Relaxed crystal structures

Cu3TaO4 (Cmmm), relaxed in r2SCAN:
{"group": "Cmmm", "cell": {"a": 6.159, "b": 11.692, "c": 3.116}, "sites": [["Ta", "2a", 0, 0, 0], ["Cu", "2c", 0.5, 0, 0.5], ["Cu", "4e", 0.25, 0.25, 0], ["O", "4h", 0.2073, 0, 0.5], ["O", "4i", 0, 0.1669, 0]]}

Cu2TiO4 (C2/m), relaxed in r2SCAN:
{"group": "C2/m", "cell": {"a": 6.329, "b": 8.04, "c": 3.04, "beta": 101.25}, "sites": [["Ti", "2a", 0, 0, 0], ["Cu", "4f", 0.25, 0.25, 0.5], ["O", "4g", 0, 0.2364, 0], ["O", "4i", 0.2092, 0, 0.5652]]}

Cu3ZrO4 (C2/m), relaxed in r2SCAN+U:
{"group": "C2/m", "cell": {"a": 11.995, "b": 3.129, "c": 5.896, "beta": 108.33}, "sites": [["Zr", "2a", 0, 0, 0], ["Cu", "2d", 0, 0.5, 0.5], ["Cu", "4i", 0.2326, 0, 0.7863], ["O", "4i", 0.6085, 0, 0.1681], ["O", "4i", 0.0711, 0, 0.7098]]}

CuTiO3 (Cm), relaxed in r2SCAN+U:
{"group": "Cm", "cell": {"a": 10.362, "b": 7.465, "c": 7.341, "beta": 134.45}, "sites": [["Cu", "2a", 0, 0, 0], ["Cu", "2a", 0.0083, 0, 0.507], ["Cu", "2a", 0.4093, 0, 0.879], ["Cu", "2a", 0.4979, 0, 0.5049], ["Ti", "4b", 0.2405, 0.2641, 0.4827], ["Ti", "4b", 0.2482, 0.2601, 0.9996], ["O", "2a", 0.2017, 0, 0.5207], ["O", "2a", 0.2132, 0, 0.8817], ["O", "2a", 0.8157, 0, 0.4939], ["O", "2a", 0.8174, 0, 0.1348], ["O", "4b", 0.0019, 0.3236, 0.7082], ["O", "4b", 0.0027, 0.3193, 0.3141], ["O", "4b", 0.1829, 0.1899, 0.1842], ["O", "4b", 0.3184, 0.3085, 0.8187]]}
